Relaxed structures from a DFT study of the reaction NH2* + aniline → NHPh* + NH3 (surface group's replacement) on α-cristobalite SiO2(101) with 4.9 NH2 per nm²

They can include metastable forms, forms that only their symmetry keeps from distorting, and reference structures, such as a clean host or a free molecule. Many lattices were held, and may come from another functional. Learned potentials proposed many of the starting structures, and made any amorphous part.

A slab (6 C, 31 H, 9 N, 56 O and 32 Si atoms), relaxed in r2SCAN+rVV10 with the first 40 atoms held:
134
Lattice="12.8567 0 0 -2.0524 12.6918 0 0 0 27.5" pbc="T T F"
H 7.08 2.814 6
H 3.353 5.987 6
H -0.375 9.16 6
H 8.755 12.333 6
H 1.73 0.184 6.474
H 10.859 3.357 6.474
H 7.132 6.53 6.474
H 3.405 9.703 6.474
O 5.86 1.102 7.332
O 2.133 4.275 7.332
O 11.262 7.448 7.332
O 7.535 10.621 7.332
Si 6.589 2.542 7.355
Si 2.862 5.715 7.355
Si -0.866 8.888 7.355
Si 8.264 12.061 7.355
Si 2.254 0.295 7.843
O 9.267 0.518 7.773
Si 11.383 3.467 7.843
O 5.539 3.691 7.773
Si 7.656 6.64 7.843
O 1.812 6.864 7.773
Si 3.929 9.813 7.843
O 10.941 10.037 7.773
O 0 2.816 7.898
O 9.129 5.989 7.898
O 5.402 9.162 7.898
O 1.675 12.335 7.898
Si 5.232 0.017 8.345
O 2.383 1.84 8.29
Si 1.505 3.19 8.345
O 11.512 5.013 8.29
Si 10.634 6.363 8.345
O 7.785 8.186 8.29
Si 6.907 9.536 8.345
O 4.058 11.358 8.29
O 7.806 2.577 8.414
O 4.078 5.75 8.414
O 0.351 8.923 8.414
O 9.481 12.096 8.414
Si 5.377 4.895 8.847
Si 1.649 8.066 8.848
Si 10.778 11.236 8.846
Si 9.106 1.719 8.855
O 10.409 2.675 8.867
O 6.682 5.847 8.867
O 2.954 9.02 8.867
O -0.774 12.191 8.868
O 5.251 0.65 9.831
O 1.53 3.807 9.841
O 10.673 7.001 9.822
O 6.946 10.174 9.824
O 5.165 4.326 10.342
O 1.441 7.488 10.34
O 10.565 10.629 10.327
O 8.925 1.149 10.359
Si 4.655 0.385 11.303
Si 0.934 3.572 11.322
O 9.298 5.348 11.327
Si 10.062 6.774 11.292
O 5.555 8.524 11.317
Si 6.336 9.94 11.294
O 1.815 11.663 11.298
O 0.209 2.127 11.354
O 9.03 7.969 11.622
O 5.318 11.144 11.634
O 3.633 1.573 11.703
O -0.094 4.765 11.678
Si 5.74 4.507 11.842
Si 2.024 7.645 11.839
Si -1.706 10.801 11.822
Si 9.462 1.329 11.877
O 3.495 6.992 11.944
O 7.209 3.852 11.954
O -0.237 10.143 11.952
O 10.935 0.69 12.056
O -1.581 12.359 12.22
O 9.563 2.881 12.311
O 5.868 6.058 12.285
O 2.158 9.2 12.276
O 5.844 0.414 12.396
Si 12.475 1.04 12.405
O 2.134 3.624 12.418
Si 8.722 4.263 12.384
O 11.266 6.824 12.375
Si 5.003 7.426 12.373
O 7.528 9.965 12.387
Si 1.283 10.559 12.362
Si 3.442 2.748 12.799
O 4.732 3.73 12.843
Si -0.3 5.932 12.797
O 1.026 6.867 12.845
Si 8.823 9.081 12.794
O 10.16 10.016 12.846
Si 5.111 12.254 12.804
O 8.458 0.537 12.874
N 8.911 4.931 13.941
N 5.181 8.089 13.933
N 1.484 11.205 13.931
N -0.237 1.655 13.989
H 8.687 5.917 14.064
H 4.979 9.08 14.055
H 0.91 12.019 14.131
H 11.314 8.722 14.24
N 3.15 2.015 14.325
N 8.567 8.367 14.305
N 4.853 11.514 14.314
H 0.71 1.669 14.358
N -0.624 5.383 14.376
H 11.264 5.082 14.481
H 3.851 1.339 14.611
H 7.616 8.301 14.643
H 3.886 11.449 14.612
H 11.977 1.307 14.686
H 8.583 4.401 14.737
H -0.02 4.653 14.732
H 4.825 7.565 14.721
H 1.342 10.551 14.697
H 9.278 8.349 15.025
H 2.998 2.652 15.098
H 5.48 11.692 15.082
H -0.772 7.55 15.162
N -1.257 8.443 15.17
H 10.838 10.97 15.157
C -1.198 10.766 15.838
C -0.69 9.458 15.921
H 1.008 0.098 16.509
C -0.643 11.784 16.598
C 0.373 9.209 16.801
H 0.775 8.202 16.873
C 0.42 11.535 17.465
C 0.915 10.238 17.563
H 0.847 12.335 18.06
H 1.739 10.022 18.236

A slab (6 C, 31 H, 9 N, 56 O and 32 Si atoms), relaxed in r2SCAN+rVV10 with the first 40 atoms held:
134
Lattice="12.8567 0 0 -2.0524 12.6918 0 0 0 27.5" pbc="T T F"
H 7.08 2.814 6
H 3.353 5.987 6
H -0.375 9.16 6
H 8.755 12.333 6
H 1.73 0.184 6.474
H 10.859 3.357 6.474
H 7.132 6.53 6.474
H 3.405 9.703 6.474
O 5.86 1.102 7.332
O 2.133 4.275 7.332
O 11.262 7.448 7.332
O 7.535 10.621 7.332
Si 6.589 2.542 7.355
Si 2.862 5.715 7.355
Si -0.866 8.888 7.355
Si 8.264 12.061 7.355
Si 2.254 0.295 7.843
O 9.267 0.518 7.773
Si 11.383 3.467 7.843
O 5.539 3.691 7.773
Si 7.656 6.64 7.843
O 1.812 6.864 7.773
Si 3.929 9.813 7.843
O 10.941 10.037 7.773
O 0 2.816 7.898
O 9.129 5.989 7.898
O 5.402 9.162 7.898
O 1.675 12.335 7.898
Si 5.232 0.017 8.345
O 2.383 1.84 8.29
Si 1.505 3.19 8.345
O 11.512 5.013 8.29
Si 10.634 6.363 8.345
O 7.785 8.186 8.29
Si 6.907 9.536 8.345
O 4.058 11.358 8.29
O 7.806 2.577 8.414
O 4.078 5.75 8.414
O 0.351 8.923 8.414
O 9.481 12.096 8.414
Si 5.378 4.896 8.847
Si 1.65 8.068 8.841
Si 10.776 11.234 8.846
Si 9.107 1.718 8.852
O 10.408 2.675 8.87
O 6.682 5.848 8.868
O 2.955 9.023 8.866
O -0.774 12.189 8.87
O 5.244 0.613 9.849
O 1.492 3.837 9.835
O 10.667 6.997 9.822
O 6.968 10.193 9.815
O 5.191 4.312 10.341
O 1.445 7.478 10.319
O 10.554 10.627 10.329
O 8.93 1.132 10.353
Si 4.7 0.286 11.332
O 0.232 2.091 11.283
Si 0.9 3.584 11.326
O 9.288 5.28 11.273
Si 10.088 6.693 11.29
O 5.772 8.438 11.331
Si 6.442 9.905 11.306
O 1.953 11.517 11.349
O 9.052 7.878 11.678
O 5.365 11.041 11.702
O 3.633 1.422 11.769
Si 5.756 4.441 11.849
O -0.157 4.678 11.825
O 3.633 6.989 11.762
Si 2.104 7.5 11.791
O -0.189 10.106 11.848
Si -1.658 10.759 11.804
Si 9.498 1.278 11.861
O 10.976 0.643 12.016
O 7.223 3.771 11.978
O -1.536 12.318 12.227
Si 12.521 1.005 12.33
O 9.602 2.828 12.313
Si 8.743 4.203 12.346
O 5.915 5.973 12.344
Si 5.093 7.375 12.345
O 5.914 0.358 12.397
O 2.142 3.534 12.386
O 11.272 6.684 12.367
O 2.121 9.024 12.367
O 7.668 9.988 12.357
Si 1.317 10.424 12.372
O 1.278 6.469 12.687
Si 3.437 2.664 12.789
O 4.74 3.632 12.813
Si 8.917 9.046 12.795
Si 5.168 12.196 12.829
O 8.522 0.471 12.871
O 10.262 9.956 12.863
Si -0.258 5.954 13
N -0.179 1.67 13.917
N 8.991 4.88 13.909
N 5.167 8.044 13.913
H -0.585 3.616 14.02
H 8.828 5.881 14.016
H 5.006 9.046 13.996
N 1.426 11.051 13.962
H 0.797 1.687 14.224
N 12.032 4.603 14.228
H 10.991 4.671 14.19
H 0.857 11.868 14.157
N 3.131 1.996 14.348
N 8.648 8.336 14.326
N -0.368 7.109 14.449
H -1.095 7.807 14.368
N 4.918 11.506 14.362
H 7.667 8.164 14.537
H 12.136 1.188 14.626
H 3.821 1.313 14.645
H 8.555 4.395 14.684
H 4.656 7.574 14.651
H 1.308 10.37 14.707
H 3.959 11.38 14.664
H 1.853 5.703 14.978
H 3.028 2.674 15.095
H 9.103 8.749 15.128
H 5.541 11.696 15.13
H -0.563 4.834 15.183
C 0.57 7.402 15.392
C 1.699 6.574 15.607
H -0.411 9.192 16.089
C 0.455 8.545 16.219
C 2.641 6.885 16.578
H 3.492 6.221 16.716
C 1.41 8.846 17.177
C 2.519 8.024 17.37
H 1.283 9.735 17.79
H 3.261 8.259 18.125

A slab (6 C, 31 H, 9 N, 56 O and 32 Si atoms), relaxed in r2SCAN+rVV10 with the first 40 atoms held:
134
Lattice="12.8567 0 0 -2.0524 12.6918 0 0 0 27.5" pbc="T T F"
H 7.08 2.814 6
H 3.353 5.987 6
H -0.375 9.16 6
H 8.755 12.333 6
H 1.73 0.184 6.474
H 10.859 3.357 6.474
H 7.132 6.53 6.474
H 3.405 9.703 6.474
O 5.86 1.102 7.332
O 2.133 4.275 7.332
O 11.262 7.448 7.332
O 7.535 10.621 7.332
Si 6.589 2.542 7.355
Si 2.862 5.715 7.355
Si -0.866 8.888 7.355
Si 8.264 12.061 7.355
Si 2.254 0.295 7.843
O 9.267 0.518 7.773
Si 11.383 3.467 7.843
O 5.539 3.691 7.773
Si 7.656 6.64 7.843
O 1.812 6.864 7.773
Si 3.929 9.813 7.843
O 10.941 10.037 7.773
O 0 2.816 7.898
O 9.129 5.989 7.898
O 5.402 9.162 7.898
O 1.675 12.335 7.898
Si 5.232 0.017 8.345
O 2.383 1.84 8.29
Si 1.505 3.19 8.345
O 11.512 5.013 8.29
Si 10.634 6.363 8.345
O 7.785 8.186 8.29
Si 6.907 9.536 8.345
O 4.058 11.358 8.29
O 7.806 2.577 8.414
O 4.078 5.75 8.414
O 0.351 8.923 8.414
O 9.481 12.096 8.414
Si 5.365 4.895 8.842
Si 1.651 8.067 8.845
Si 10.776 11.235 8.845
Si 9.105 1.717 8.853
O 10.409 2.675 8.873
O 6.685 5.832 8.871
O 2.954 9.024 8.862
O -0.776 12.191 8.869
O 5.274 0.659 9.829
O 1.569 3.801 9.837
O 6.958 10.173 9.822
O 10.718 6.936 9.862
O 5.04 4.345 10.325
O 1.446 7.486 10.323
O 10.544 10.63 10.323
O 8.933 1.126 10.354
Si 4.705 0.347 11.301
O 5.621 8.438 11.27
Si 6.372 9.868 11.288
O 1.848 11.644 11.258
O 0.227 2.225 11.432
Si 1.056 3.624 11.352
O 9.411 5.301 11.421
Si 10.194 6.732 11.38
O 7.173 3.862 11.675
O 9.142 7.926 11.684
O 5.318 11.029 11.673
O 3.681 1.5 11.767
Si 5.695 4.495 11.787
O 0.184 4.886 11.773
Si 2.01 7.659 11.828
Si -1.698 10.809 11.806
Si 9.449 1.29 11.877
O 3.486 6.991 11.92
O -0.227 10.152 11.883
O 10.965 0.767 12.063
O 2.206 9.227 12.22
O -1.559 12.382 12.167
O 9.41 2.838 12.349
Si 8.593 4.245 12.324
O 5.827 6.014 12.313
Si 1.289 10.546 12.309
O 5.903 0.351 12.384
Si 12.519 1.062 12.402
O 2.275 3.583 12.415
Si 4.991 7.41 12.357
O 7.571 9.899 12.368
O 11.336 6.769 12.521
H 11.071 3.963 12.68
O 0.997 6.998 12.85
Si 8.895 9.07 12.809
Si 5.143 12.166 12.813
O 8.514 0.416 12.865
Si 3.535 2.685 12.85
O 4.848 3.637 12.864
O 10.178 10.069 12.865
Si -0.222 5.871 13.056
N 11.415 4.374 13.543
N 8.514 4.88 13.913
H 2.686 5.471 13.867
N 5.176 8.119 13.897
N 1.429 11.191 13.896
N -0.176 1.615 14.023
H 11.914 3.6 13.997
H 8.397 5.889 13.992
H 5.042 9.127 13.966
H 10.573 4.594 14.086
H 0.874 12.023 14.073
H 0.796 1.726 14.314
N 8.602 8.375 14.335
N 4.882 11.472 14.343
N 3.207 2.025 14.398
H 7.906 4.418 14.575
H 7.633 8.357 14.633
H 1.256 10.524 14.64
H 3.915 11.381 14.634
H 12.203 1.055 14.72
H 3.896 1.362 14.736
H 4.696 7.67 14.669
N 0.171 5.762 14.787
C 2.614 5.649 14.931
H 3.059 2.725 15.119
H 9.237 8.531 15.101
H 5.494 11.684 15.115
H 4.715 5.421 15.234
H -0.595 5.514 15.397
C 1.351 5.857 15.513
C 3.761 5.627 15.716
C 1.303 6.059 16.904
C 3.7 5.83 17.093
H 0.337 6.224 17.378
H 4.599 5.807 17.699
C 2.455 6.047 17.676
H 2.376 6.207 18.748

A slab (6 C, 31 H, 9 N, 56 O and 32 Si atoms), relaxed in r2SCAN+rVV10 with the first 40 atoms held:
134
Lattice="12.8567 0 0 -2.0524 12.6918 0 0 0 27.5" pbc="T T F"
H 7.08 2.814 6
H 3.353 5.987 6
H -0.375 9.16 6
H 8.755 12.333 6
H 1.73 0.184 6.474
H 10.859 3.357 6.474
H 7.132 6.53 6.474
H 3.405 9.703 6.474
O 5.86 1.102 7.332
O 2.133 4.275 7.332
O 11.262 7.448 7.332
O 7.535 10.621 7.332
Si 6.589 2.542 7.355
Si 2.862 5.715 7.355
Si -0.866 8.888 7.355
Si 8.264 12.061 7.355
Si 2.254 0.295 7.843
O 9.267 0.518 7.773
Si 11.383 3.467 7.843
O 5.539 3.691 7.773
Si 7.656 6.64 7.843
O 1.812 6.864 7.773
Si 3.929 9.813 7.843
O 10.941 10.037 7.773
O 0 2.816 7.898
O 9.129 5.989 7.898
O 5.402 9.162 7.898
O 1.675 12.335 7.898
Si 5.232 0.017 8.345
O 2.383 1.84 8.29
Si 1.505 3.19 8.345
O 11.512 5.013 8.29
Si 10.634 6.363 8.345
O 7.785 8.186 8.29
Si 6.907 9.536 8.345
O 4.058 11.358 8.29
O 7.806 2.577 8.414
O 4.078 5.75 8.414
O 0.351 8.923 8.414
O 9.481 12.096 8.414
Si 9.102 1.719 8.847
Si 1.65 8.067 8.849
O 10.409 2.671 8.868
Si 5.379 4.894 8.85
O 6.681 5.85 8.866
O 2.955 9.02 8.868
Si 10.777 11.239 8.851
O -0.772 12.191 8.867
O 5.277 0.643 9.831
O 1.543 3.806 9.841
O 10.658 6.997 9.825
O 6.946 10.168 9.826
O 8.871 1.135 10.335
O 5.191 4.322 10.347
O 1.447 7.498 10.348
O 10.563 10.674 10.35
Si 4.678 0.396 11.303
O 0.141 2.147 11.31
Si 0.935 3.556 11.313
O 9.266 5.347 11.326
Si 10.047 6.762 11.297
O 5.558 8.523 11.331
Si 6.348 9.935 11.301
O 1.838 11.676 11.32
O 9.034 7.967 11.647
O 5.331 11.142 11.643
O 3.667 1.596 11.667
O -0.067 4.769 11.684
Si 9.469 1.308 11.825
Si 2.023 7.667 11.85
O 10.935 0.646 11.908
Si 5.753 4.497 11.856
O -0.239 10.176 11.939
Si -1.713 10.828 11.852
O 7.222 3.848 12.006
O 3.49 7.009 11.972
O 9.606 2.86 12.252
O 5.866 6.052 12.293
O 2.138 9.217 12.301
O -1.589 12.38 12.303
O 5.86 0.417 12.408
Si 12.437 1.047 12.37
O 2.113 3.561 12.428
Si 8.756 4.237 12.396
O 11.263 6.791 12.364
Si 5.009 7.423 12.385
O 7.54 9.961 12.392
Si 1.271 10.584 12.374
Si 3.448 2.727 12.807
O 4.727 3.728 12.844
Si -0.29 5.941 12.787
Si 8.845 9.09 12.81
Si 5.13 12.259 12.805
O 8.481 0.54 12.863
O 1.021 6.886 12.859
O 10.16 10.039 12.869
N 5.2 8.078 13.95
N 1.439 11.242 13.944
N 12.476 1.634 13.972
N 9.044 4.814 13.967
H 12.381 2.633 14.117
H 4.983 9.064 14.073
H 1.076 12.184 14.075
H 8.693 5.726 14.239
N 3.205 1.972 14.323
N -0.664 5.311 14.333
N 8.59 8.372 14.328
N 4.885 11.55 14.329
H 11.188 5.143 14.437
H 0.364 1.287 14.561
H 2.007 5.499 14.599
H 7.624 8.262 14.614
H 9.011 4.123 14.718
H 4.849 7.547 14.736
H 1.141 10.658 14.715
H 3.931 11.466 14.657
H 4.051 1.642 14.774
H 8.812 1.612 14.925
H 2.677 2.519 14.996
H 10.396 1.87 15.137
H 9.202 8.578 15.101
H 5.559 11.63 15.072
C 0.111 4.82 15.371
C 1.506 4.978 15.407
N 9.475 2.144 15.483
H 9.407 1.795 16.433
H 11.268 4.001 16.406
C -0.51 4.136 16.431
C 2.239 4.471 16.473
H 3.317 4.611 16.481
C 0.238 3.627 17.482
C 1.621 3.787 17.516
H -0.268 3.1 18.286
H 2.203 3.394 18.342

A slab (6 C, 31 H, 9 N, 56 O and 32 Si atoms), relaxed in r2SCAN+rVV10 with the first 40 atoms held:
134
Lattice="12.8567 0 0 -2.0524 12.6918 0 0 0 27.5" pbc="T T F"
H 7.08 2.814 6
H 3.353 5.987 6
H -0.375 9.16 6
H 8.755 12.333 6
H 1.73 0.184 6.474
H 10.859 3.357 6.474
H 7.132 6.53 6.474
H 3.405 9.703 6.474
O 5.86 1.102 7.332
O 2.133 4.275 7.332
O 11.262 7.448 7.332
O 7.535 10.621 7.332
Si 6.589 2.542 7.355
Si 2.862 5.715 7.355
Si -0.866 8.888 7.355
Si 8.264 12.061 7.355
Si 2.254 0.295 7.843
O 9.267 0.518 7.773
Si 11.383 3.467 7.843
O 5.539 3.691 7.773
Si 7.656 6.64 7.843
O 1.812 6.864 7.773
Si 3.929 9.813 7.843
O 10.941 10.037 7.773
O 0 2.816 7.898
O 9.129 5.989 7.898
O 5.402 9.162 7.898
O 1.675 12.335 7.898
Si 5.232 0.017 8.345
O 2.383 1.84 8.29
Si 1.505 3.19 8.345
O 11.512 5.013 8.29
Si 10.634 6.363 8.345
O 7.785 8.186 8.29
Si 6.907 9.536 8.345
O 4.058 11.358 8.29
O 7.806 2.577 8.414
O 4.078 5.75 8.414
O 0.351 8.923 8.414
O 9.481 12.096 8.414
Si 5.372 4.894 8.842
Si 1.653 8.071 8.838
Si 10.775 11.235 8.843
Si 9.105 1.719 8.858
O 10.411 2.672 8.867
O 6.682 5.841 8.869
O 2.955 9.025 8.865
O -0.775 12.189 8.869
O 5.271 0.658 9.828
O 1.525 3.797 9.845
O 6.954 10.16 9.828
O 10.708 6.96 9.854
O 5.103 4.32 10.325
O 1.467 7.497 10.328
O 10.539 10.612 10.312
O 8.916 1.156 10.364
Si 4.677 0.389 11.299
Si 0.953 3.57 11.336
O 9.316 5.265 11.266
Si 10.092 6.683 11.322
O 5.567 8.495 11.318
Si 6.365 9.903 11.304
O 1.807 11.688 11.274
O 0.179 2.153 11.395
O 3.67 1.576 11.714
O -0.03 4.788 11.719
O 9.076 7.887 11.681
O 5.352 11.106 11.66
Si 5.704 4.483 11.812
Si 2.032 7.705 11.824
Si -1.708 10.782 11.797
Si 9.459 1.327 11.883
O 7.16 3.788 11.854
O -0.232 10.129 11.869
O 10.93 0.675 12.029
O 3.478 7.006 11.988
O 2.193 9.26 12.243
O -1.582 12.345 12.179
O 9.535 2.88 12.33
Si 8.642 4.24 12.326
O 5.85 6.028 12.264
Si 1.262 10.581 12.319
O 5.861 0.373 12.397
Si 12.468 1.017 12.396
O 2.154 3.586 12.419
Si 5.008 7.409 12.382
O 7.566 9.894 12.383
O 11.21 6.627 12.503
Si 3.459 2.726 12.833
O 0.969 7.012 12.812
Si 8.881 9.042 12.811
O 10.184 10.012 12.845
Si 5.133 12.227 12.813
O 8.469 0.519 12.881
O 4.737 3.727 12.861
Si -0.226 5.927 12.866
N 8.547 4.963 13.867
N 5.215 8.054 13.947
N 1.374 11.23 13.9
N 12.585 1.565 14.01
H 2.452 5.629 13.968
H 8.958 5.878 14.022
H 5.073 9.056 14.061
H 0.857 12.092 14.053
H 0.634 1.945 14.273
H 7.638 4.942 14.311
N 4.877 11.49 14.328
N 3.179 1.995 14.351
N 8.664 8.362 14.352
N -0.226 5.331 14.465
H 7.706 8.207 14.645
H 3.91 11.41 14.62
H 12.325 0.877 14.708
H 3.908 1.358 14.654
H 4.781 7.564 14.72
H 1.167 10.588 14.656
H 11.777 4.905 14.848
H 11.058 2.785 15.014
C 2.195 5.323 14.973
H 2.985 2.643 15.11
H 9.704 3.717 15.122
H 9.253 8.649 15.118
H 5.484 11.71 15.102
C 0.849 5.135 15.335
N 10.573 3.47 15.592
H 4.245 5.221 15.563
C 3.215 5.091 15.888
H 10.348 3.031 16.478
C 0.585 4.711 16.651
H -0.448 4.562 16.943
C 2.944 4.66 17.183
C 1.614 4.474 17.55
H 3.748 4.475 17.888
H 1.369 4.144 18.556

A slab (6 C, 31 H, 9 N, 56 O and 32 Si atoms), relaxed in r2SCAN+rVV10 with the first 40 atoms held:
134
Lattice="12.8567 0 0 -2.0524 12.6918 0 0 0 27.5" pbc="T T F"
H 7.08 2.814 6
H 3.353 5.987 6
H -0.375 9.16 6
H 8.755 12.333 6
H 1.73 0.184 6.474
H 10.859 3.357 6.474
H 7.132 6.53 6.474
H 3.405 9.703 6.474
O 5.86 1.102 7.332
O 2.133 4.275 7.332
O 11.262 7.448 7.332
O 7.535 10.621 7.332
Si 6.589 2.542 7.355
Si 2.862 5.715 7.355
Si -0.866 8.888 7.355
Si 8.264 12.061 7.355
Si 2.254 0.295 7.843
O 9.267 0.518 7.773
Si 11.383 3.467 7.843
O 5.539 3.691 7.773
Si 7.656 6.64 7.843
O 1.812 6.864 7.773
Si 3.929 9.813 7.843
O 10.941 10.037 7.773
O 0 2.816 7.898
O 9.129 5.989 7.898
O 5.402 9.162 7.898
O 1.675 12.335 7.898
Si 5.232 0.017 8.345
O 2.383 1.84 8.29
Si 1.505 3.19 8.345
O 11.512 5.013 8.29
Si 10.634 6.363 8.345
O 7.785 8.186 8.29
Si 6.907 9.536 8.345
O 4.058 11.358 8.29
O 7.806 2.577 8.414
O 4.078 5.75 8.414
O 0.351 8.923 8.414
O 9.481 12.096 8.414
Si 1.65 8.066 8.848
Si 10.78 11.239 8.847
Si 9.102 1.719 8.851
O 10.41 2.671 8.868
Si 5.377 4.892 8.853
O 6.682 5.846 8.867
O 2.954 9.02 8.867
O -0.774 12.195 8.868
O 5.268 0.645 9.828
O 1.519 3.816 9.835
O 10.663 7.002 9.824
O 6.952 10.173 9.824
O 8.88 1.153 10.348
O 1.444 7.487 10.34
O 10.59 10.658 10.343
O 5.18 4.321 10.353
Si 4.666 0.411 11.302
O 0.16 2.156 11.35
Si 0.94 3.575 11.319
O 9.329 5.32 11.333
Si 10.068 6.759 11.299
O 5.581 8.506 11.314
Si 6.351 9.929 11.297
O 1.815 11.695 11.33
O 3.653 1.62 11.642
O 5.321 11.125 11.636
O -0.086 4.759 11.714
O 9.022 7.934 11.654
Si 2.034 7.663 11.837
Si -1.709 10.817 11.85
O 10.933 0.648 11.932
Si 9.458 1.302 11.851
Si 5.754 4.489 11.858
O 3.503 7.01 11.947
O 7.23 3.845 11.975
O -0.235 10.173 12.013
O 9.587 2.849 12.313
O 5.865 6.04 12.3
O 2.147 9.218 12.265
O -1.603 12.368 12.304
O 5.863 0.421 12.387
Si 12.443 1.044 12.375
O 2.143 3.599 12.398
Si 8.751 4.239 12.392
O 11.28 6.816 12.369
Si 5.017 7.421 12.377
O 7.546 9.955 12.384
Si 1.298 10.59 12.396
Si 3.458 2.739 12.805
Si -0.282 5.949 12.808
O 1.041 6.88 12.848
Si 8.838 9.069 12.81
Si 5.117 12.243 12.801
O 8.477 0.512 12.87
O 4.764 3.699 12.872
O 10.161 10.013 12.85
N 5.211 8.084 13.934
N -0.251 1.663 13.965
N 8.967 4.899 13.953
H -0.733 9.084 14.044
N 1.523 11.215 13.964
H 12.205 2.583 14.115
H 8.795 5.896 14.076
H 5.024 9.078 14.058
H 1.323 12.199 14.124
N 3.209 2.004 14.32
N 8.605 8.343 14.33
N 4.863 11.496 14.308
N -0.598 5.446 14.403
H 2.245 1.904 14.617
H 11.316 5.113 14.582
H 7.631 8.231 14.596
H 3.891 11.392 14.582
H 12.308 1.048 14.714
H 8.581 4.39 14.737
H 4.852 7.566 14.724
H 1.19 10.647 14.736
H 0.1 4.948 14.936
H -0.57 7.734 15.016
N -0.58 8.749 14.987
H -1.373 11.285 14.995
H 3.823 2.211 15.091
H 9.165 8.655 15.114
H 5.457 11.719 15.091
C -1.7 10.716 15.862
C -1.362 9.356 15.955
H 10.17 12.381 16.779
C 10.416 11.325 16.864
C 11.062 8.639 17.082
H 11.311 7.584 17.162
C 9.991 10.611 17.981
C 10.323 9.263 18.079
H 9.414 11.096 18.761
H 10 8.686 18.94

A slab (6 C, 31 H, 9 N, 56 O and 32 Si atoms), relaxed in r2SCAN+rVV10 with the first 40 atoms held:
134
Lattice="12.8567 0 0 -2.0524 12.6918 0 0 0 27.5" pbc="T T F"
H 7.08 2.814 6
H 3.353 5.987 6
H -0.375 9.16 6
H 8.755 12.333 6
H 1.73 0.184 6.474
H 10.859 3.357 6.474
H 7.132 6.53 6.474
H 3.405 9.703 6.474
O 5.86 1.102 7.332
O 2.133 4.275 7.332
O 11.262 7.448 7.332
O 7.535 10.621 7.332
Si 6.589 2.542 7.355
Si 2.862 5.715 7.355
Si -0.866 8.888 7.355
Si 8.264 12.061 7.355
Si 2.254 0.295 7.843
O 9.267 0.518 7.773
Si 11.383 3.467 7.843
O 5.539 3.691 7.773
Si 7.656 6.64 7.843
O 1.812 6.864 7.773
Si 3.929 9.813 7.843
O 10.941 10.037 7.773
O 0 2.816 7.898
O 9.129 5.989 7.898
O 5.402 9.162 7.898
O 1.675 12.335 7.898
Si 5.232 0.017 8.345
O 2.383 1.84 8.29
Si 1.505 3.19 8.345
O 11.512 5.013 8.29
Si 10.634 6.363 8.345
O 7.785 8.186 8.29
Si 6.907 9.536 8.345
O 4.058 11.358 8.29
O 7.806 2.577 8.414
O 4.078 5.75 8.414
O 0.351 8.923 8.414
O 9.481 12.096 8.414
Si 9.106 1.721 8.85
Si 5.378 4.894 8.848
Si 10.777 11.238 8.848
O 10.41 2.674 8.867
O 6.681 5.849 8.866
Si 1.648 8.065 8.853
O 2.954 9.019 8.868
O -0.772 12.189 8.868
O 5.259 0.634 9.839
O 1.548 3.818 9.833
O 10.664 7.002 9.823
O 6.946 10.17 9.825
O 8.912 1.148 10.349
O 5.18 4.315 10.34
O 10.547 10.664 10.341
O 1.438 7.496 10.352
Si 4.667 0.36 11.31
O 0.165 2.11 11.252
Si 0.92 3.543 11.293
O 9.28 5.326 11.295
Si 10.063 6.743 11.295
O 5.562 8.499 11.309
Si 6.345 9.915 11.295
O 1.847 11.628 11.317
O 5.314 11.108 11.646
O 3.637 1.539 11.707
O -0.119 4.721 11.658
O 9.041 7.94 11.661
Si 5.743 4.487 11.847
Si -1.718 10.813 11.837
Si 9.471 1.325 11.856
Si 2.004 7.625 11.862
O -0.251 10.146 11.913
O 10.944 0.687 12.017
O 7.211 3.836 11.988
O 3.486 6.996 11.96
O 9.569 2.869 12.313
O 5.856 6.037 12.292
O 2.108 9.171 12.343
O -1.57 12.367 12.272
O 5.851 0.39 12.412
Si 12.484 1.049 12.365
O 2.102 3.558 12.407
Si 8.732 4.26 12.394
O 11.271 6.756 12.368
Si 5.003 7.411 12.372
O 7.538 9.942 12.384
Si 1.255 10.546 12.369
O 8.476 0.504 12.847
Si 3.431 2.722 12.793
O 4.717 3.707 12.827
Si -0.301 5.866 12.802
Si 8.847 9.077 12.808
Si 5.12 12.229 12.802
O 1.022 6.808 12.859
O 10.152 10.04 12.863
N 8.977 4.947 13.922
N 5.206 8.076 13.93
N 1.392 11.224 13.936
N -0.188 1.647 13.959
H 12.426 2.628 14.102
H 8.814 5.943 14.051
H 4.987 9.061 14.058
H 0.958 12.135 14.06
H 0.754 1.506 14.315
N 3.165 2.006 14.334
N -0.547 5.14 14.324
N 8.606 8.359 14.331
N 4.886 11.531 14.333
H 9.518 0.469 14.646
H 11.332 4.984 14.564
H 7.635 8.227 14.596
H 3.975 1.53 14.719
H 4.883 7.542 14.725
H 1.121 10.626 14.707
H 3.936 11.462 14.676
H 8.701 4.434 14.751
H 2.808 2.636 15.043
H 11.046 0.935 15.137
H -0.041 5.505 15.117
H 9.164 8.663 15.114
H 5.569 11.594 15.072
N 10.069 0.839 15.41
H 7.503 1.519 15.392
C 9.522 1.958 16.002
C 8.138 2.199 15.955
H 6.514 3.457 16.55
C 7.586 3.291 16.609
C 10.327 2.863 16.713
H 11.4 2.693 16.754
C 8.39 4.182 17.317
C 9.765 3.956 17.357
H 7.955 5.036 17.825
H 10.409 4.641 17.9
